Relaxed structures from a DFT study of Ta(CH3)Cl2 adsorbed on Si-terminated TaSi2(10-12)

They can include metastable forms and reference structures, such as a clean host or a free molecule. Learned potentials proposed many of the starting structures, and made any amorphous part.

A slab (CCl2H3Si60Ta28), relaxed in rev-vdW-DF2 with the first 45 atoms held:
94
Lattice="14.3049 0 0 -4.6427 10.6756 0 0 0 25" pbc="T T F"
Si 10.787 1.638 6
Si 6.519 2.264 6.038
Si -0.298 5.197 6
Si 9.74 5.822 6.038
Si 2.923 8.755 6
Si -1.344 9.381 6.038
Si 13.721 0.529 6.488
Si 2.636 4.087 6.488
Si 5.857 7.646 6.488
Ta 8.317 0.564 6.88
Si 4.068 1.101 6.86
Ta 11.538 4.123 6.88
Si 7.289 4.66 6.86
Ta 0.454 7.681 6.88
Si 10.509 8.218 6.86
Ta 0.257 3.004 7.31
Ta 3.478 6.563 7.31
Ta 6.698 10.121 7.31
Ta 1.67 0.107 7.74
Ta 4.891 3.665 7.74
Ta 8.112 7.224 7.74
Si 9.069 3.049 7.759
Si -2.015 6.607 7.759
Si 1.205 10.166 7.759
Si 12.182 1.921 8.132
Si 1.098 5.48 8.132
Si 4.319 9.038 8.132
Si 6.761 2.045 8.581
Si 2.493 2.671 8.62
Si 9.981 5.604 8.581
Si 5.714 6.229 8.62
Si -1.103 9.162 8.581
Si 8.935 9.788 8.62
Si 9.695 0.936 9.069
Si -1.389 4.494 9.069
Si 1.831 8.053 9.069
Si 0.042 1.508 9.442
Si 3.263 5.067 9.442
Si 6.483 8.625 9.442
Ta 4.291 0.971 9.461
Ta 7.512 4.53 9.461
Ta 10.733 8.088 9.461
Ta 10.536 3.411 9.891
Ta -0.548 6.97 9.891
Ta 2.672 10.528 9.891
Si 5.039 3.44 10.299
Ta 0.861 4.06 10.321
Si 8.247 6.997 10.302
Ta 4.076 7.639 10.311
Si -2.811 10.578 10.309
Ta 11.961 0.566 10.434
Si 8.144 2.328 10.682
Si 11.392 5.875 10.729
Si 0.316 9.446 10.727
Si 1.696 6.635 11.147
Si 9.234 9.568 11.115
Si 2.723 2.462 11.235
Si 12.807 3.147 11.171
Si 5.921 6.014 11.235
Si 4.934 10.224 11.209
Si 5.643 1.377 11.69
Si 8.892 4.923 11.726
Si -2.158 8.47 11.663
Ta 0.342 1.409 11.997
Ta 3.515 4.948 12.002
Ta 6.708 8.5 12.041
Si 10.25 1.938 12.11
Si -0.714 5.455 12.074
Si 2.538 9.053 12.226
Ta 3.314 0.241 12.392
Ta 6.538 3.794 12.367
Ta 9.728 7.376 12.377
Ta 7.886 0.925 12.851
Ta 11.166 4.47 12.94
Si 4.332 7.404 12.943
Ta 0.066 8.012 12.939
Si 1.115 3.862 13.034
Si 12.361 1.966 13.225
Si 4.125 2.674 13.24
Si 7.348 6.208 13.236
Si 8.186 10.322 13.211
Si -3.674 9.796 13.291
Si 1.908 6.234 13.53
Si 8.804 3.31 13.603
Si -2.423 6.965 13.602
Si 4.837 9.748 13.603
Si 0.983 10.513 13.598
Ta -0.436 5.674 14.647
H -0.166 8.75 15.029
Cl 11.954 4.234 15.371
C -0.09 7.722 15.48
H -0.978 7.719 16.142
H 0.826 7.732 16.085
Cl 0.658 4.856 16.576

A slab (CCl2H3Si60Ta28), relaxed in rev-vdW-DF2 with the first 45 atoms held:
94
Lattice="14.3049 0 0 -4.6427 10.6756 0 0 0 25" pbc="T T F"
Si 10.787 1.638 6
Si 6.519 2.264 6.038
Si -0.298 5.197 6
Si 9.74 5.822 6.038
Si 2.923 8.755 6
Si -1.344 9.381 6.038
Si 13.721 0.529 6.488
Si 2.636 4.087 6.488
Si 5.857 7.646 6.488
Ta 8.317 0.564 6.88
Si 4.068 1.101 6.86
Ta 11.538 4.123 6.88
Si 7.289 4.66 6.86
Ta 0.454 7.681 6.88
Si 10.509 8.218 6.86
Ta 0.257 3.004 7.31
Ta 3.478 6.563 7.31
Ta 6.698 10.121 7.31
Ta 1.67 0.107 7.74
Ta 4.891 3.665 7.74
Ta 8.112 7.224 7.74
Si 9.069 3.049 7.759
Si -2.015 6.607 7.759
Si 1.205 10.166 7.759
Si 12.182 1.921 8.132
Si 1.098 5.48 8.132
Si 4.319 9.038 8.132
Si 6.761 2.045 8.581
Si 2.493 2.671 8.62
Si 9.981 5.604 8.581
Si 5.714 6.229 8.62
Si -1.103 9.162 8.581
Si 8.935 9.788 8.62
Si 9.695 0.936 9.069
Si -1.389 4.494 9.069
Si 1.831 8.053 9.069
Si 0.042 1.508 9.442
Si 3.263 5.067 9.442
Si 6.483 8.625 9.442
Ta 4.291 0.971 9.461
Ta 7.512 4.53 9.461
Ta 10.733 8.088 9.461
Ta 10.536 3.411 9.891
Ta -0.548 6.97 9.891
Ta 2.672 10.528 9.891
Ta 11.945 0.501 10.324
Si 5.027 3.437 10.305
Ta 0.856 4.08 10.312
Si 8.274 7.018 10.309
Si -2.824 10.557 10.301
Ta 4.097 7.679 10.432
Si 8.17 2.314 10.726
Si 11.403 5.887 10.721
Si 0.278 9.444 10.682
Si 6.016 6.008 11.113
Si 2.698 2.456 11.238
Si 12.782 3.082 11.151
Si 1.711 6.665 11.211
Si 9.161 9.579 11.238
Si 4.947 10.271 11.174
Si 5.672 1.363 11.73
Si 8.926 4.909 11.664
Si -2.218 8.494 11.69
Ta 0.289 1.389 12
Ta 3.487 4.942 12.04
Ta 6.781 8.521 11.994
Si 10.369 1.909 12.081
Si 2.377 9.054 12.107
Si -0.687 5.504 12.231
Ta 3.319 0.236 12.37
Ta 6.509 3.815 12.381
Ta 9.757 7.36 12.392
Ta 7.95 0.91 12.934
Si 1.097 3.853 12.943
Ta 11.16 4.485 12.922
Ta 0.022 8.046 12.858
Si 12.169 0.309 13.046
Si 4.127 2.65 13.238
Si 4.985 6.738 13.217
Si 4.485 9.054 13.194
Si -3.733 9.793 13.236
Si 7.422 6.236 13.298
Si 12.989 2.656 13.543
Si 8.666 3.392 13.608
Si 1.624 6.195 13.605
Si -2.248 6.964 13.611
Si 0.946 10.43 13.615
Ta 10.654 2.124 14.673
Cl 8.864 0.565 15.341
Cl 11.109 4.417 15.537
H 11.742 0.406 16.57
C 11.588 1.499 16.561
H 12.544 1.989 16.792
H 10.884 1.738 17.38

A slab (CCl2H3Si60Ta28), relaxed in rev-vdW-DF2 with the first 45 atoms held:
94
Lattice="14.3049 0 0 -4.6427 10.6756 0 0 0 25" pbc="T T F"
Si 10.787 1.638 6
Si 6.519 2.264 6.038
Si -0.298 5.197 6
Si 9.74 5.822 6.038
Si 2.923 8.755 6
Si -1.344 9.381 6.038
Si 13.721 0.529 6.488
Si 2.636 4.087 6.488
Si 5.857 7.646 6.488
Ta 8.317 0.564 6.88
Si 4.068 1.101 6.86
Ta 11.538 4.123 6.88
Si 7.289 4.66 6.86
Ta 0.454 7.681 6.88
Si 10.509 8.218 6.86
Ta 0.257 3.004 7.31
Ta 3.478 6.563 7.31
Ta 6.698 10.121 7.31
Ta 1.67 0.107 7.74
Ta 4.891 3.665 7.74
Ta 8.112 7.224 7.74
Si 9.069 3.049 7.759
Si -2.015 6.607 7.759
Si 1.205 10.166 7.759
Si 12.182 1.921 8.132
Si 1.098 5.48 8.132
Si 4.319 9.038 8.132
Si 6.761 2.045 8.581
Si 2.493 2.671 8.62
Si 9.981 5.604 8.581
Si 5.714 6.229 8.62
Si -1.103 9.162 8.581
Si 8.935 9.788 8.62
Si 9.695 0.936 9.069
Si -1.389 4.494 9.069
Si 1.831 8.053 9.069
Si 0.042 1.508 9.442
Si 3.263 5.067 9.442
Si 6.483 8.625 9.442
Ta 4.291 0.971 9.461
Ta 7.512 4.53 9.461
Ta 10.733 8.088 9.461
Ta 10.536 3.411 9.891
Ta -0.548 6.97 9.891
Ta 2.672 10.528 9.891
Si 5.039 3.44 10.299
Ta 0.861 4.06 10.321
Si 8.247 6.997 10.302
Ta 4.077 7.64 10.311
Si -2.811 10.579 10.308
Ta 11.961 0.567 10.434
Si 8.144 2.329 10.682
Si 11.393 5.874 10.729
Si 0.316 9.447 10.727
Si 1.696 6.635 11.146
Si 9.234 9.569 11.116
Si 2.723 2.462 11.234
Si 12.807 3.147 11.171
Si 5.921 6.015 11.234
Si 4.934 10.224 11.209
Si 5.644 1.377 11.69
Si 8.892 4.923 11.727
Si -2.159 8.47 11.663
Ta 0.342 1.41 11.997
Ta 3.514 4.948 12.002
Ta 6.709 8.501 12.041
Si 10.25 1.938 12.11
Si -0.714 5.455 12.074
Si 2.538 9.053 12.227
Ta 3.314 0.242 12.391
Ta 6.538 3.794 12.368
Ta 9.728 7.377 12.377
Ta 7.886 0.925 12.852
Ta 11.166 4.469 12.941
Si 4.333 7.404 12.944
Ta 0.066 8.012 12.939
Si 1.115 3.863 13.034
Si 12.362 1.969 13.226
Si 4.125 2.674 13.24
Si 7.348 6.209 13.236
Si 8.184 10.326 13.21
Si -3.675 9.798 13.29
Si 1.908 6.235 13.53
Si 8.803 3.31 13.602
Si -2.424 6.964 13.602
Si 4.838 9.748 13.602
Si 0.982 10.514 13.598
Ta -0.436 5.675 14.647
H -0.169 8.753 15.025
Cl 11.957 4.234 15.372
C -0.093 7.726 15.478
H -0.981 7.724 16.14
H 0.823 7.739 16.084
Cl 0.663 4.863 16.577

A slab (CCl2H3Si60Ta28), relaxed in rev-vdW-DF2 with the first 45 atoms held:
94
Lattice="14.3049 0 0 -4.6427 10.6756 0 0 0 25" pbc="T T F"
Si 10.787 1.638 6
Si 6.519 2.264 6.038
Si -0.298 5.197 6
Si 9.74 5.822 6.038
Si 2.923 8.755 6
Si -1.344 9.381 6.038
Si 13.721 0.529 6.488
Si 2.636 4.087 6.488
Si 5.857 7.646 6.488
Ta 8.317 0.564 6.88
Si 4.068 1.101 6.86
Ta 11.538 4.123 6.88
Si 7.289 4.66 6.86
Ta 0.454 7.681 6.88
Si 10.509 8.218 6.86
Ta 0.257 3.004 7.31
Ta 3.478 6.563 7.31
Ta 6.698 10.121 7.31
Ta 1.67 0.107 7.74
Ta 4.891 3.665 7.74
Ta 8.112 7.224 7.74
Si 9.069 3.049 7.759
Si -2.015 6.607 7.759
Si 1.205 10.166 7.759
Si 12.182 1.921 8.132
Si 1.098 5.48 8.132
Si 4.319 9.038 8.132
Si 6.761 2.045 8.581
Si 2.493 2.671 8.62
Si 9.981 5.604 8.581
Si 5.714 6.229 8.62
Si -1.103 9.162 8.581
Si 8.935 9.788 8.62
Si 9.695 0.936 9.069
Si -1.389 4.494 9.069
Si 1.831 8.053 9.069
Si 0.042 1.508 9.442
Si 3.263 5.067 9.442
Si 6.483 8.625 9.442
Ta 4.291 0.971 9.461
Ta 7.512 4.53 9.461
Ta 10.733 8.088 9.461
Ta 10.536 3.411 9.891
Ta -0.548 6.97 9.891
Ta 2.672 10.528 9.891
Ta 11.943 0.504 10.314
Si 5.046 3.443 10.313
Ta 0.863 4.082 10.298
Si 8.256 6.997 10.29
Ta 4.066 7.631 10.293
Si -2.787 10.576 10.357
Si 8.185 2.323 10.679
Si 11.414 5.877 10.697
Si 0.312 9.433 10.731
Si 9.192 9.57 11.084
Si 12.79 3.054 11.172
Si 1.675 6.65 11.165
Si 4.918 10.168 11.152
Si 2.65 2.458 11.277
Si 5.92 6.039 11.268
Si 5.703 1.345 11.659
Si 8.87 4.917 11.697
Si -2.182 8.513 11.692
Ta 0.251 1.358 12.031
Ta 3.503 4.998 12.017
Si 10.334 1.929 12.145
Ta 6.786 8.529 12.053
Si -0.703 5.507 12.223
Si 2.535 9.028 12.224
Ta 3.394 0.28 12.438
Ta 6.571 3.802 12.362
Ta 9.746 7.324 12.354
Ta 7.934 0.916 12.82
Ta 11.123 4.401 12.783
Si 1.056 3.812 12.936
Si 4.393 7.43 12.931
Si 12.112 0.335 12.988
Ta 0.045 8.069 12.988
Si 4.265 2.757 13.105
Si 7.396 6.195 13.253
Si 9.37 9.649 13.441
Si 12.748 2.628 13.602
Si 8.877 3.316 13.626
Si 1.735 6.193 13.556
Si 5.02 9.87 13.574
Si 1.088 10.499 13.608
Si -2.431 6.578 13.771
Ta -2.606 9.003 14.28
Cl 2.678 0.628 14.904
Cl -0.404 8.439 15.472
H 10.04 8.037 16.32
C -3.57 8.892 16.293
H -4.134 9.793 16.575
H -2.802 8.72 17.064

A slab (CCl2H3Si60Ta28), relaxed in rev-vdW-DF2 with the first 45 atoms held:
94
Lattice="14.3049 0 0 -4.6427 10.6756 0 0 0 25" pbc="T T F"
Si 10.787 1.638 6
Si 6.519 2.264 6.038
Si -0.298 5.197 6
Si 9.74 5.822 6.038
Si 2.923 8.755 6
Si -1.344 9.381 6.038
Si 13.721 0.529 6.488
Si 2.636 4.087 6.488
Si 5.857 7.646 6.488
Ta 8.317 0.564 6.88
Si 4.068 1.101 6.86
Ta 11.538 4.123 6.88
Si 7.289 4.66 6.86
Ta 0.454 7.681 6.88
Si 10.509 8.218 6.86
Ta 0.257 3.004 7.31
Ta 3.478 6.563 7.31
Ta 6.698 10.121 7.31
Ta 1.67 0.107 7.74
Ta 4.891 3.665 7.74
Ta 8.112 7.224 7.74
Si 9.069 3.049 7.759
Si -2.015 6.607 7.759
Si 1.205 10.166 7.759
Si 12.182 1.921 8.132
Si 1.098 5.48 8.132
Si 4.319 9.038 8.132
Si 6.761 2.045 8.581
Si 2.493 2.671 8.62
Si 9.981 5.604 8.581
Si 5.714 6.229 8.62
Si -1.103 9.162 8.581
Si 8.935 9.788 8.62
Si 9.695 0.936 9.069
Si -1.389 4.494 9.069
Si 1.831 8.053 9.069
Si 0.042 1.508 9.442
Si 3.263 5.067 9.442
Si 6.483 8.625 9.442
Ta 4.291 0.971 9.461
Ta 7.512 4.53 9.461
Ta 10.733 8.088 9.461
Ta 10.536 3.411 9.891
Ta -0.548 6.97 9.891
Ta 2.672 10.528 9.891
Ta 11.929 0.513 10.295
Ta 0.859 4.062 10.311
Si 8.265 7.003 10.313
Ta 4.084 7.638 10.297
Si -2.824 10.557 10.297
Si 5.073 3.464 10.352
Si 8.173 2.312 10.741
Si 11.405 5.883 10.679
Si 0.329 9.435 10.696
Si 2.749 2.445 11.083
Si 12.78 3.051 11.15
Si 1.706 6.61 11.17
Si 4.897 10.214 11.17
Si 5.871 6.019 11.271
Si 9.143 9.598 11.268
Si 5.678 1.403 11.68
Si 8.922 4.905 11.658
Si -2.212 8.48 11.7
Ta 3.47 4.918 12.03
Ta 6.723 8.56 12.015
Ta 0.34 1.411 12.051
Si -0.744 5.481 12.142
Si 10.4 1.907 12.221
Si 2.524 9.053 12.197
Ta 3.314 0.211 12.371
Ta 6.602 3.841 12.441
Ta 9.794 7.362 12.362
Ta 11.156 4.474 12.817
Ta 0.041 7.953 12.782
Si 12.258 0.308 12.936
Si 4.275 7.357 12.94
Ta 7.88 0.948 13.01
Si 1.029 3.88 12.985
Si 7.484 6.326 13.099
Si -3.688 9.758 13.256
Si 2.97 2.549 13.423
Si 12.887 2.755 13.571
Si 8.954 3.382 13.593
Si 1.648 6.169 13.6
Si -2.207 6.87 13.622
Si 4.907 9.703 13.557
Si 0.826 10.113 13.754
Ta 5.357 1.857 14.269
Cl 5.879 4.232 14.877
H 8.337 0.886 15.19
C 7.357 1.408 15.364
H 7.618 2.357 15.858
H 6.873 0.732 16.087
Cl 4.275 1.67 16.404
